Relaxed surfaces of In3Hf12Bi3Cs (P-3m1)

Miller indices refer to the conventional cell with roughly a = 6.2 Å, c = 28.1 Å. A slab's termination, or an adsorbate's site, needn't be the most stable one. Unless it was free, the lattice is the bulk crystal's, which may come from another functional.

A (0001) slab (6 Bi, 2 Cs, 24 Hf and 6 In atoms), relaxed in r2SCAN+rVV10:
38
Lattice="6.221 0 0 -3.1105 5.3875 0 0 0 41.9584" pbc="T T F"
Cs 3.11 1.796 8.207
Bi 0 0 9.599
Bi 0 3.592 9.624
Bi 3.11 1.796 11.992
Hf 0 1.806 12.092
Hf -1.547 4.485 12.092
Hf 1.547 4.485 12.092
In 0 3.592 14.598
Hf 1.545 0.892 14.667
Hf 4.676 0.892 14.667
Hf 3.11 3.603 14.667
In 0 0 17.184
Hf -1.551 2.696 17.174
Hf 1.551 2.696 17.174
Hf 0 5.383 17.174
Hf 0 1.799 19.71
In 3.11 1.796 19.71
Hf -1.553 4.488 19.71
Hf 1.553 4.488 19.71
Hf 1.558 0.899 22.248
Hf 4.663 0.899 22.248
In 0 3.592 22.249
Hf 3.11 3.589 22.248
In 0 0 24.775
Hf 3.11 0.004 24.785
Hf 1.559 2.692 24.785
Hf 4.662 2.692 24.785
Hf 0 1.784 27.291
Hf -1.565 4.495 27.291
Hf 1.565 4.495 27.291
In 3.11 1.796 27.361
Hf 1.564 0.903 29.866
Hf 4.657 0.903 29.866
Hf 3.11 3.582 29.866
Bi 0 3.592 29.967
Bi 3.11 1.796 32.334
Bi 0 0 32.359
Cs 0 3.592 33.752

A (01-11) slab (12 Bi, 4 Cs, 48 Hf and 12 In atoms), relaxed in r2SCAN+rVV10:
76
Lattice="6.221 0 0 -3.1105 28.6455 0 0 0 27.1632" pbc="T T F"
Bi 0 19.755 8.067
Hf 3.11 19.686 8.502
Cs 0 15.78 8.873
Hf -1.57 22.287 8.861
Hf 1.57 22.287 8.861
In 3.11 24.903 9.003
Hf 0 24.889 9.171
Hf -1.559 27.519 9.525
Hf 1.559 27.519 9.525
Bi 0 11.665 9.583
In 3.11 1.534 9.695
Hf 0 1.516 9.877
Hf 1.547 4.16 10.206
Hf 4.674 4.16 10.206
In 0 6.847 10.38
Bi 3.11 17.535 10.446
Hf 3.11 6.787 10.564
Bi 3.11 12.072 10.702
Hf 1.559 9.436 10.873
Hf 4.662 9.436 10.873
Hf -1.524 20.134 11.01
Hf 1.524 20.134 11.01
In 0 22.742 11.422
Hf 3.11 22.773 11.385
Hf -1.533 25.422 11.728
Hf 1.533 25.422 11.728
Hf 0 28.056 12.074
In 3.11 28.059 12.097
Bi 0 17.87 12.298
Hf 1.54 2.077 12.413
Hf 4.681 2.077 12.413
Hf 0 4.71 12.761
In 3.11 4.709 12.789
Cs 0 13.836 12.823
Hf 1.58 7.366 13.123
Hf 4.641 7.366 13.123
Bi 0 10.134 13.483
Hf 3.11 10.103 13.488
Bi 3.11 20.538 13.68
Hf 0 20.569 13.675
Hf -1.531 23.306 14.041
Hf 1.531 23.306 14.041
Cs 3.11 16.836 14.34
In 0 25.963 14.375
Hf 3.11 25.962 14.402
Hf -1.571 28.595 14.75
Hf 1.571 28.595 14.75
Bi 3.11 12.802 14.866
In 0 2.613 15.066
Hf 3.11 2.616 15.089
Hf 1.577 5.25 15.435
Hf 4.644 5.25 15.435
In 3.11 7.93 15.741
Hf 0 7.899 15.778
Hf 1.587 10.539 16.153
Hf 4.634 10.539 16.153
Hf -1.552 21.236 16.291
Hf 1.552 21.236 16.291
Bi 0 18.6 16.461
Hf 0 23.885 16.6
Bi 0 13.137 16.717
In 3.11 23.825 16.784
Hf -1.563 26.512 16.958
Hf 1.563 26.512 16.958
Hf 0 0.511 17.286
In 3.11 0.493 17.468
Hf 1.552 3.153 17.638
Hf 4.669 3.153 17.638
Bi 3.11 19.007 17.581
Hf 3.11 5.783 17.993
In 0 5.769 18.161
Hf 1.54 8.385 18.303
Hf 4.681 8.385 18.303
Cs 3.11 14.892 18.29
Hf 0 10.987 18.661
Bi 3.11 10.917 19.096

A (01-12) slab (18 Bi, 6 Cs, 72 Hf and 18 In atoms), relaxed in r2SCAN+rVV10 with the first 70 atoms held:
114
Lattice="6.221 0 0 0 30.1271 0 0 0 32.8777" pbc="T T F"
Hf 1.565 8.139 12.5
Hf 4.656 8.139 12.5
Hf 1.552 2.79 12.629
Hf 4.669 2.79 12.629
Hf 0 5.478 12.558
In 3.11 5.47 12.566
In 0 0.1 12.7
Hf 3.11 0.098 12.697
Hf 0 24.873 12.815
Hf 1.559 27.537 12.766
Hf 4.662 27.537 12.766
Hf 1.562 22.154 12.911
Hf 4.659 22.154 12.911
In 3.11 24.813 12.851
Bi 0 19.493 12.965
Bi 3.11 13.802 13.221
Bi 3.11 20.178 14.625
Hf 1.562 11.827 14.935
Hf 4.659 11.827 14.935
Bi 0 14.488 14.882
Hf 0 9.108 15.031
In 3.11 9.168 14.996
In 0 3.754 15.147
Hf 3.11 3.756 15.149
Hf 1.559 6.444 15.08
Hf 4.662 6.444 15.08
Hf 1.552 1.063 15.217
Hf 4.669 1.063 15.217
Hf 1.565 25.842 15.347
Hf 4.656 25.842 15.347
Hf 0 28.502 15.288
In 3.11 28.51 15.28
Hf 3.11 23.114 15.416
Bi 0 23.015 15.462
Cs 3.11 16.439 16.057
Cs 0 19.468 16.82
Bi 3.11 12.892 17.416
Hf 1.545 10.066 17.531
Hf 4.675 10.066 17.531
Hf 0 12.794 17.461
In 0 7.397 17.597
Hf 3.11 7.405 17.59
Hf 0 2.025 17.728
In 3.11 2.027 17.731
Hf 1.558 4.717 17.66
Hf 4.663 4.717 17.66
Hf 3.11 26.799 17.847
Hf 1.551 29.464 17.798
Hf 4.67 29.464 17.798
Hf 1.549 24.081 17.942
Hf 4.672 24.081 17.942
In 0 26.739 17.882
Bi 3.11 21.42 17.996
Bi 0 15.729 18.252
Bi 0 22.105 19.657
Bi 3.11 16.415 19.913
In 0 11.095 20.027
Hf 1.549 13.754 19.967
Hf 4.672 13.754 19.967
Hf 1.551 8.371 20.111
Hf 4.67 8.371 20.111
Hf 3.11 11.035 20.062
Hf 1.558 2.99 20.248
Hf 4.663 2.99 20.248
Hf 0 5.682 20.181
In 3.11 5.681 20.178
In 0 0.31 20.312
Hf 3.11 0.302 20.319
Hf 1.545 27.769 20.378
Hf 4.675 27.769 20.378
Bi 0 11.699 8.232
Bi 3.11 12.311 9.28
In 0 7.149 9.855
Hf 1.555 9.765 9.922
Hf 4.666 9.765 9.922
In 3.11 1.796 10.008
Hf 3.11 7.122 10.044
Hf 1.548 4.48 10.114
Hf 4.673 4.48 10.114
Bi 3.11 21.296 10.097
In 0 26.567 10.13
Hf 0 1.814 10.189
Hf 3.11 26.571 10.316
Hf 1.553 29.25 10.265
Hf 4.668 29.25 10.265
Hf 1.529 23.929 10.421
Hf 4.692 23.929 10.421
Hf 0 21.24 10.563
Cs 0 14.364 10.943
Cs 3.11 17.706 11.637
Bi 0 10.926 12.368
Hf 3.11 10.865 12.404
Hf 0 25.043 20.473
Bi 3.11 24.982 20.51
Cs 0 18.202 21.241
Cs 3.11 21.544 21.935
Hf 3.11 14.668 22.314
Hf 1.582 11.979 22.456
Hf 4.639 11.979 22.456
Hf 1.557 6.657 22.612
Hf 4.664 6.657 22.612
Hf 0 9.336 22.562
Hf 3.11 3.966 22.688
In 3.11 9.34 22.748
Hf 1.562 1.301 22.764
Hf 4.659 1.301 22.764
Bi 0 14.611 22.78
Hf 0 28.785 22.834
In 0 3.984 22.869
Hf 1.555 26.142 22.955
Hf 4.666 26.142 22.955
In 3.11 28.758 23.023
Bi 0 23.596 23.598
Bi 3.11 24.209 24.646

A (10-10) slab (12 Bi, 4 Cs, 48 Hf and 12 In atoms), relaxed in r2SCAN+rVV10 with the first 42 atoms held:
76
Lattice="6.221 0 0 0 28.1344 0 0 0 30.7612" pbc="T T F"
Hf 1.559 3.805 12.689
Hf 4.662 3.805 12.689
Hf 1.551 24.33 12.685
Hf 4.67 24.33 12.685
Hf 0 6.31 13.596
In 3.11 6.379 13.585
Bi 3.11 11.341 13.585
Cs 3.11 15.345 13.585
Bi 3.11 19.143 13.585
Hf 0 19.251 13.578
Hf 0 26.865 13.581
In 3.11 26.866 13.585
Hf 1.558 1.269 14.481
Hf 4.663 1.269 14.481
Hf 1.562 8.883 14.479
Hf 4.659 8.883 14.479
Hf 1.545 21.824 14.488
Hf 4.675 21.824 14.488
In 0 3.795 15.381
Hf 3.11 3.805 15.376
Bi 0 11.388 15.381
Bi 0 16.747 15.381
In 0 24.34 15.381
Hf 3.11 24.33 15.385
Hf 1.545 6.31 16.273
Hf 4.675 6.31 16.273
Hf 1.562 19.251 16.282
Hf 4.659 19.251 16.282
Hf 1.558 26.865 16.28
Hf 4.663 26.865 16.28
Hf 0 1.269 17.18
In 3.11 1.269 17.176
Hf 0 8.883 17.184
Bi 3.11 8.991 17.176
Cs 3.11 12.789 17.176
Bi 3.11 16.793 17.176
Hf 0 21.824 17.165
In 3.11 21.756 17.176
Hf 1.551 3.805 18.077
Hf 4.67 3.805 18.077
Hf 1.559 24.33 18.072
Hf 4.662 24.33 18.072
Bi 0 19.49 7.985
Hf 3.11 19.38 8.365
Hf 1.563 21.872 9.213
Hf 4.658 21.872 9.213
Bi 3.11 16.867 9.855
In 3.11 24.409 9.9
Hf 0 24.368 10.076
Hf 1.524 19.317 10.901
Hf 4.697 19.317 10.901
Hf 1.56 26.865 10.972
Hf 4.661 26.865 10.972
Cs 0 12.518 11.476
In 0 1.31 11.693
Bi 0 16.816 11.652
In 0 21.801 11.812
Hf 3.11 21.809 11.782
Hf 3.11 1.261 11.886
In 0 6.333 18.949
Hf 3.11 26.873 18.875
Hf 3.11 6.326 18.98
Bi 0 11.319 19.109
In 0 26.824 19.068
Cs 0 15.616 19.285
Hf 1.56 1.269 19.789
Hf 4.661 1.269 19.789
Hf 1.524 8.818 19.86
Hf 4.697 8.818 19.86
Hf 0 3.766 20.686
In 3.11 3.725 20.861
Bi 3.11 11.267 20.906
Hf 1.563 6.263 21.549
Hf 4.658 6.263 21.549
Hf 3.11 8.755 22.396
Bi 0 8.644 22.776

A (11-20) slab (24 Bi, 8 Cs, 96 Hf and 24 In atoms), relaxed in r2SCAN+rVV10:
152
Lattice="10.775 0 0 0 28.1344 0 0 0 28.8345" pbc="T T F"
Hf 4.389 6.125 8.295
Hf 6.386 22.009 8.295
Hf 0.874 1.236 8.402
Hf 2.636 3.715 8.42
Hf 8.139 24.419 8.42
Hf 9.901 26.898 8.402
Hf 6.041 8.477 8.615
Hf 4.734 19.657 8.615
Bi 4.95 11.188 9.22
Bi 5.825 16.947 9.22
Cs 8.635 12.622 9.405
Cs 2.14 15.512 9.405
Bi 8.924 8.683 9.596
Bi 1.851 19.451 9.596
In 8.915 1.303 9.684
In 5.418 3.687 9.677
In 1.713 6.311 9.672
In 9.062 21.824 9.672
In 5.357 24.447 9.677
In 1.86 26.832 9.684
Hf 3.599 1.226 9.803
Hf 10.734 3.777 9.808
Hf 7.186 6.123 9.805
Hf 3.416 8.725 9.825
Bi 1.811 11.326 9.821
Bi 8.964 16.808 9.821
Hf 7.359 19.41 9.825
Hf 3.589 22.011 9.805
Hf 0.041 24.358 9.808
Hf 7.176 26.908 9.803
Hf 0.916 1.285 11.311
Hf 6.289 1.261 11.341
Hf 2.667 3.764 11.322
Hf 4.547 6.319 11.259
Hf 9.896 6.3 11.304
Hf 0.863 8.863 11.284
Hf 9.912 19.271 11.284
Hf 0.879 21.834 11.304
Hf 6.228 21.816 11.259
Hf 8.108 24.37 11.322
Hf 9.859 26.85 11.311
Hf 4.486 26.873 11.341
Hf 8.065 3.765 11.36
Hf 6.283 8.89 11.39
Hf 4.492 19.244 11.39
Hf 2.71 24.369 11.36
Bi 10.714 11.452 12.644
Bi 0.061 16.682 12.644
Hf 9.036 8.874 12.847
Bi 7.289 11.338 12.849
Bi 3.486 16.797 12.849
Hf 1.739 19.26 12.847
In 3.592 1.269 12.858
Hf 8.967 1.28 12.879
In 0.004 3.794 12.864
Hf 5.409 3.8 12.875
Hf 1.786 6.325 12.852
In 7.198 6.375 12.855
Bi 3.596 8.968 12.866
Cs 3.697 12.759 12.874
Cs 7.078 15.375 12.874
Bi 7.179 19.166 12.866
In 3.577 21.76 12.855
Hf 8.989 21.81 12.852
Hf 5.366 24.334 12.875
In 10.771 24.34 12.864
Hf 1.808 26.855 12.879
In 7.183 26.866 12.858
Hf 0.907 1.269 14.44
Hf 6.294 1.269 14.394
Hf 2.697 3.808 14.426
Hf 8.084 3.808 14.408
Hf 4.523 6.329 14.445
Hf 9.911 6.329 14.39
Hf 0.944 8.902 14.412
Hf 6.332 8.902 14.423
Hf 4.443 19.232 14.423
Hf 9.831 19.232 14.412
Hf 0.864 21.806 14.39
Hf 6.252 21.806 14.445
Hf 2.691 24.327 14.408
Hf 8.078 24.327 14.426
Hf 4.481 26.865 14.394
Hf 9.868 26.865 14.44
Hf 3.58 1.28 15.956
In 8.98 1.269 15.976
Hf 0.022 3.8 15.96
In 5.391 3.794 15.971
Hf 7.173 6.325 15.982
In 1.81 6.375 15.98
Hf 3.649 8.874 15.987
Bi 8.983 8.968 15.969
Bi 1.902 11.338 15.986
Cs 9.084 12.759 15.961
Cs 1.691 15.375 15.961
Bi 8.873 16.797 15.986
Bi 1.792 19.166 15.969
Hf 7.127 19.26 15.987
Hf 3.602 21.81 15.982
In 8.965 21.76 15.98
In 5.384 24.34 15.971
Hf 10.753 24.334 15.96
In 1.795 26.866 15.976
Hf 7.195 26.855 15.956
Bi 5.327 11.452 16.19
Bi 5.448 16.682 16.19
Hf 0.896 8.89 17.444
Hf 9.879 19.244 17.444
Hf 0.902 1.261 17.494
Hf 6.304 1.285 17.523
Hf 2.677 3.765 17.474
Hf 8.055 3.764 17.512
Hf 4.509 6.3 17.53
Hf 6.266 21.834 17.53
Hf 2.72 24.37 17.512
Hf 8.098 24.369 17.474
Hf 4.471 26.85 17.523
Hf 9.873 26.873 17.494
Hf 9.935 6.319 17.576
Hf 6.25 8.863 17.551
Hf 4.525 19.271 17.551
Hf 0.84 21.816 17.576
Hf 8.986 1.226 19.031
Hf 5.347 3.777 19.026
Hf 1.798 6.123 19.029
Hf 8.804 8.725 19.009
Bi 7.198 11.326 19.013
Bi 3.577 16.808 19.013
Hf 1.971 19.41 19.009
Hf 8.977 22.011 19.029
Hf 5.428 24.358 19.026
Hf 1.789 26.908 19.031
In 3.527 1.303 19.15
In 0.03 3.687 19.157
In 7.1 6.311 19.163
Bi 3.536 8.683 19.239
Bi 7.239 19.451 19.239
In 3.675 21.824 19.163
In 10.745 24.447 19.157
In 7.248 26.832 19.15
Cs 3.248 12.622 19.429
Cs 7.527 15.512 19.429
Bi 10.337 11.188 19.615
Bi 0.438 16.947 19.615
Hf 0.653 8.477 20.219
Hf 10.122 19.657 20.219
Hf 6.261 1.236 20.433
Hf 8.023 3.715 20.415
Hf 2.752 24.419 20.415
Hf 4.514 26.898 20.433
Hf 9.777 6.125 20.539
Hf 0.998 22.009 20.539

A (01-12) slab (18 Bi, 6 Cs, 72 Hf and 18 In atoms), relaxed in r2SCAN+rVV10 with the first 40 atoms held:
114
Lattice="6.221 0 0 0 30.1271 0 0 0 30.7105" pbc="T T F"
Cs 0 14.512 12.458
Cs 3.11 17.542 13.221
Bi 0 10.965 13.817
Hf 1.565 8.139 13.932
Hf 4.656 8.139 13.932
Hf 3.11 10.867 13.862
Hf 0 5.478 13.99
In 3.11 5.47 13.998
In 0 0.1 14.132
Hf 3.11 0.098 14.129
Hf 1.552 2.79 14.061
Hf 4.669 2.79 14.061
Hf 0 24.873 14.248
Hf 1.559 27.537 14.198
Hf 4.662 27.537 14.198
Hf 1.562 22.154 14.343
Hf 4.659 22.154 14.343
In 3.11 24.813 14.283
Bi 0 19.493 14.397
Bi 3.11 13.802 14.653
Bi 3.11 20.178 16.057
Bi 0 14.488 16.314
In 3.11 9.168 16.428
Hf 1.562 11.827 16.367
Hf 4.659 11.827 16.367
Hf 1.559 6.444 16.512
Hf 4.662 6.444 16.512
Hf 0 9.108 16.463
Hf 1.552 1.063 16.649
Hf 4.669 1.063 16.649
In 0 3.754 16.579
Hf 3.11 3.756 16.581
Hf 0 28.502 16.72
In 3.11 28.51 16.712
Hf 3.11 23.114 16.848
Hf 1.565 25.842 16.779
Hf 4.656 25.842 16.779
Bi 0 23.015 16.894
Cs 3.11 16.439 17.489
Cs 0 19.468 18.252
Cs 0 15.506 8.013
Bi 3.11 8.899 8.708
In 0 3.532 8.837
Hf 0 8.937 8.923
Hf 3.11 3.535 9.017
Hf 1.533 6.178 8.978
Hf 4.688 6.178 8.978
In 3.11 28.318 8.985
Hf 1.556 0.856 9.089
Hf 4.665 0.856 9.089
In 0 22.967 9.065
Bi 3.11 17.855 9.242
Hf 1.547 25.684 9.209
Hf 4.674 25.684 9.209
Hf 0 28.341 9.169
Hf 3.11 23.081 9.338
Hf 1.594 20.441 9.372
Hf 4.627 20.441 9.372
Bi 0 11.838 9.576
Bi 0 18.225 10.705
Bi 3.11 12.499 11.138
Hf 1.534 9.864 11.334
Hf 4.687 9.864 11.334
Hf 3.11 7.144 11.426
In 0 7.203 11.399
Hf 0 1.795 11.53
In 3.11 1.814 11.533
Hf 1.571 4.498 11.475
Hf 4.65 4.498 11.475
Hf 1.538 29.273 11.61
Hf 4.683 29.273 11.61
Hf 1.555 23.926 11.738
Hf 4.666 23.926 11.738
Hf 3.11 26.544 11.677
In 0 26.589 11.67
Hf 0 21.144 11.828
Bi 3.11 21.125 11.872
Bi 3.11 12.856 18.839
Hf 0 12.837 18.882
In 0 7.392 19.041
Hf 3.11 7.437 19.033
Hf 1.555 10.055 18.973
Hf 4.666 10.055 18.973
Hf 1.538 4.708 19.1
Hf 4.683 4.708 19.1
In 3.11 2.039 19.178
Hf 0 2.059 19.18
Hf 1.571 29.482 19.236
Hf 4.65 29.482 19.236
In 0 26.778 19.311
Hf 3.11 26.837 19.285
Hf 1.534 24.117 19.377
Hf 4.687 24.117 19.377
Bi 3.11 21.481 19.573
Bi 0 15.756 20.006
Bi 0 22.143 21.135
Hf 1.594 13.54 21.339
Hf 4.627 13.54 21.339
Hf 3.11 10.899 21.372
Hf 0 5.64 21.542
Hf 1.547 8.297 21.501
Hf 4.674 8.297 21.501
Bi 3.11 16.126 21.468
Hf 1.556 2.998 21.621
Hf 4.665 2.998 21.621
In 0 11.014 21.645
Hf 3.11 0.319 21.694
In 3.11 5.663 21.726
Hf 1.533 27.803 21.733
Hf 4.688 27.803 21.733
Hf 0 25.044 21.787
In 0 0.322 21.873
Bi 3.11 25.082 22.002
Cs 0 18.475 22.697

A (02-23) slab (24 Bi, 8 Cs, 96 Hf and 24 In atoms), relaxed in r2SCAN+rVV10 with the first 60 atoms held:
152
Lattice="6.221 0 0 -3.1105 58.544 0 0 0 28.6832" pbc="T T F"
In 0 37.138 12.149
Hf 1.565 7.799 12.163
Hf 4.656 7.799 12.163
Hf 3.11 37.075 12.179
Hf 3.11 10.523 12.328
Bi 0 10.625 12.291
Cs 3.11 17.228 12.263
Hf -1.549 39.792 12.317
Hf 1.549 39.792 12.317
Bi 3.11 42.448 12.492
Bi 0 48.139 12.726
Bi 3.11 13.379 13.368
Bi 0 19.071 13.602
Hf 1.562 21.727 13.777
Hf 4.659 21.727 13.777
Cs 0 44.291 13.831
Bi 3.11 50.894 13.803
Hf 0 50.996 13.766
Hf 0 24.443 13.915
In 3.11 24.381 13.945
Hf -1.545 53.72 13.932
Hf 1.545 53.72 13.932
Hf 1.559 27.102 14.095
Hf 4.662 27.102 14.095
In 0 56.384 14.095
Hf 3.11 56.376 14.102
Hf 1.552 0.516 14.262
Hf 4.669 0.516 14.262
In 0 29.788 14.26
Hf 3.11 29.786 14.257
In 0 3.203 14.423
Hf 3.11 3.204 14.426
Hf -1.552 32.475 14.421
Hf 1.552 32.475 14.421
Hf 1.559 5.888 14.588
Hf 4.662 5.888 14.588
Hf 0 35.159 14.582
In 3.11 35.15 14.589
In 3.11 8.61 14.738
Hf 0 8.547 14.768
Hf -1.565 37.814 14.752
Hf 1.565 37.814 14.752
Hf 1.562 11.264 14.906
Hf 4.659 11.264 14.906
Hf 3.11 40.539 14.917
Bi 0 40.64 14.88
Cs 3.11 47.243 14.852
Bi 0 13.92 15.081
Bi 3.11 19.611 15.315
Bi 3.11 43.395 15.957
Bi 0 49.086 16.191
Cs 3.11 15.763 16.42
Bi 0 22.366 16.392
Hf 3.11 22.467 16.355
Hf -1.562 51.742 16.366
Hf 1.562 51.742 16.366
Hf 1.565 25.192 16.521
Hf 4.656 25.192 16.521
In 3.11 54.396 16.534
Hf 0 54.459 16.504
Bi 0 11.722 8.244
Bi 0 49.7 8.274
Hf 3.11 49.665 8.727
In 3.11 54.919 8.802
Hf -1.568 52.289 8.853
Hf 1.568 52.289 8.853
Hf 0 54.925 8.965
In 3.11 1.71 9.122
Hf -1.56 57.579 9.135
Hf 1.56 57.579 9.135
Hf 0 1.707 9.305
Bi 3.11 12.238 9.341
Hf 1.549 4.37 9.456
Hf 4.672 4.37 9.456
In 0 7.052 9.451
Cs 0 45.808 9.481
Hf 3.11 7.006 9.649
Hf 1.554 9.653 9.759
Hf 4.666 9.653 9.759
Bi 3.11 47.674 10.836
Bi 3.11 21.079 10.937
Bi 0 41.936 10.944
Cs 0 14.15 11.153
Hf -1.518 50.294 11.179
Hf 1.518 50.294 11.179
Hf 3.11 52.953 11.337
Hf 0 21.009 11.36
In 0 26.361 11.399
In 0 52.952 11.363
Hf 1.528 23.701 11.45
Hf 4.693 23.701 11.45
Hf -1.533 55.651 11.481
Hf 1.533 55.651 11.481
Hf 3.11 26.352 11.58
Hf 0 58.306 11.635
In 3.11 31.727 11.741
In 3.11 58.313 11.664
Hf 1.539 2.457 11.801
Hf 4.682 2.457 11.801
Hf 1.556 29.033 11.753
Hf 4.665 29.033 11.753
Hf 0 31.725 11.918
Hf 0 5.108 11.966
In 3.11 5.118 12.002
Hf -1.546 34.403 12.073
Hf 1.546 34.403 12.073
Hf -1.564 57.132 16.61
Hf 1.564 57.132 16.61
Hf 0 27.883 16.717
In 3.11 27.872 16.681
Hf 0 1.266 16.765
In 3.11 1.263 16.942
Hf 1.556 3.957 16.93
Hf 4.665 3.957 16.93
Hf -1.539 30.533 16.883
Hf 1.539 30.533 16.883
In 0 33.221 17.019
Hf 3.11 33.228 17.048
Hf 3.11 6.638 17.103
Hf 1.528 9.289 17.233
Hf 4.693 9.289 17.233
Hf -1.577 35.883 17.202
Hf 1.577 35.883 17.202
In 0 6.629 17.284
Hf 0 11.982 17.324
Hf 0 38.582 17.346
In 3.11 38.582 17.32
Cs 0 18.84 17.53
Hf -1.592 41.24 17.504
Hf 1.592 41.24 17.504
Bi 3.11 11.911 17.747
Bi 3.11 49.599 17.74
Bi 0 43.861 17.847
Hf 1.554 23.338 18.924
Hf 4.666 23.338 18.924
Hf 3.11 25.985 19.034
In 0 25.938 19.232
Hf 1.549 28.62 19.227
Hf 4.672 28.62 19.227
Cs 3.11 45.727 19.202
Bi 3.11 20.753 19.343
Hf 0 31.284 19.378
Hf -1.551 33.955 19.548
Hf 1.551 33.955 19.548
In 3.11 31.28 19.561
Hf 3.11 36.609 19.718
Hf -1.543 39.245 19.831
Hf 1.543 39.245 19.831
In 0 36.615 19.881
Hf 0 41.869 19.956
Bi 0 21.269 20.439
Bi 3.11 41.834 20.409

A (02-21) slab (24 Bi, 8 Cs, 96 Hf and 24 In atoms), relaxed in r2SCAN+rVV10 with the first 90 atoms held:
152
Lattice="6.221 0 0 -3.1105 56.526 0 0 0 31.684" pbc="T T F"
Hf 0 27.598 12.831
In 3.11 27.599 12.835
Hf -1.562 37.79 12.757
Hf 1.562 37.79 12.757
Hf -1.558 55.862 12.836
Hf 1.558 55.862 12.836
Bi 0 45.704 12.905
Bi 0 40.369 13.416
In 0 1.948 13.486
Hf 3.11 1.948 13.49
Hf -1.558 30.211 13.485
Hf 1.558 30.211 13.485
Bi 3.11 19.912 13.571
Hf 0 20.019 13.553
Hf -1.562 48.283 13.564
Hf 1.562 48.283 13.564
Cs 3.11 16.131 13.933
Hf 1.559 4.558 14.141
Hf 4.662 4.558 14.141
In 0 32.811 14.14
Hf 3.11 32.82 14.134
Hf 1.545 22.667 14.214
Hf 4.675 22.667 14.214
Hf 0 50.928 14.198
In 3.11 50.861 14.215
Bi 3.11 12.145 14.314
Bi 3.11 45.921 14.688
Hf 0 7.138 14.805
In 3.11 7.205 14.787
Hf -1.545 35.4 14.788
Hf 1.545 35.4 14.788
Hf 3.11 25.246 14.868
In 0 25.256 14.863
Hf -1.559 53.509 14.862
Hf 1.559 53.509 14.862
Cs 3.11 41.935 15.07
Hf 1.562 9.784 15.439
Hf 4.659 9.784 15.439
Hf 0 38.048 15.449
Bi 3.11 38.155 15.432
Hf 1.558 27.856 15.518
Hf 4.663 27.856 15.518
In 0 56.119 15.516
Hf 3.11 56.118 15.513
Bi 0 17.698 15.587
Bi 0 12.363 16.097
Hf 1.558 2.205 16.166
Hf 4.663 2.205 16.166
Hf 1.562 20.277 16.245
Hf 4.659 20.277 16.245
Hf 0 30.468 16.171
In 3.11 30.467 16.168
Hf 3.11 48.539 16.234
Bi 0 48.432 16.252
Cs 0 44.651 16.614
In 0 4.804 16.821
Hf 3.11 4.814 16.816
Hf -1.551 33.078 16.822
Hf 1.551 33.078 16.822
Hf 0 22.922 16.879
In 3.11 22.855 16.897
Hf -1.565 51.187 16.896
Hf 1.565 51.187 16.896
Bi 0 40.665 16.996
Bi 3.11 17.915 17.37
Hf 1.545 7.393 17.47
Hf 4.675 7.393 17.47
Hf 1.559 25.502 17.543
Hf 4.662 25.502 17.543
In 0 35.725 17.469
Hf 3.11 35.658 17.486
Hf 0 53.766 17.55
In 3.11 53.776 17.544
Cs 3.11 13.929 17.751
Hf 0 10.041 18.131
Bi 3.11 10.148 18.113
Hf -1.549 38.303 18.12
Hf 1.549 38.303 18.12
In 0 28.113 18.197
Hf 3.11 28.112 18.194
Hf -1.552 56.375 18.199
Hf 1.552 56.375 18.199
Bi 3.11 46.217 18.268
In 3.11 2.461 18.849
Hf -1.552 30.724 18.848
Hf 1.552 30.724 18.848
Bi 3.11 40.882 18.779
Hf 0 2.462 18.853
Hf -1.549 48.796 18.927
Hf 1.549 48.796 18.927
Bi 0 19.779 7.947
Hf 3.11 19.712 8.323
Hf 1.565 22.263 8.956
Hf 4.656 22.263 8.956
In 3.11 24.848 9.4
Hf 0 24.829 9.557
Bi 3.11 17.359 10.062
Hf 1.558 27.393 10.226
Hf 4.663 27.393 10.226
Bi 3.11 48.182 10.648
In 0 30.015 10.714
Hf 1.528 19.899 10.875
Hf 4.693 19.899 10.875
Hf 3.11 29.973 10.902
Cs 3.11 44.169 11.1
Hf 0 48.024 11.059
Hf 3.11 22.442 11.531
Hf -1.561 32.568 11.53
Hf 1.561 32.568 11.53
In 0 22.434 11.552
Hf -1.53 50.658 11.636
Hf 1.53 50.658 11.636
Bi 0 17.458 11.783
Bi 3.11 40.151 11.808
In 3.11 35.238 12.004
In 0 53.278 12.066
Hf 1.533 25.041 12.164
Hf 4.688 25.041 12.164
Hf 0 35.167 12.202
Hf 3.11 53.249 12.258
Cs 0 16.883 19.363
Hf 0 33.337 19.426
Hf 1.536 5.03 19.515
Hf 4.685 5.03 19.515
Hf 3.11 51.419 19.482
In 3.11 33.307 19.619
Bi 0 12.607 19.743
In 0 51.348 19.68
Bi 0 46.435 19.877
Hf -1.581 35.929 20.048
Hf 1.581 35.929 20.048
In 0 7.648 20.13
Hf 3.11 7.645 20.153
Hf -1.549 54.02 20.154
Hf 1.549 54.02 20.154
Hf 3.11 38.562 20.625
Cs 0 42.418 20.576
Hf 3.11 0.087 20.781
Hf 1.515 10.209 20.83
Hf 4.706 10.209 20.83
In 0 0.048 20.971
Bi 0 38.404 21.037
Hf 1.559 2.672 21.456
Hf 4.662 2.672 21.456
Bi 3.11 12.708 21.704
Hf 0 5.237 22.111
In 3.11 5.208 22.282
Hf 1.568 7.779 22.718
Hf 4.653 7.779 22.718
Hf 3.11 10.315 23.343
Cs 0 13.846 23.473
Bi 0 10.138 23.839
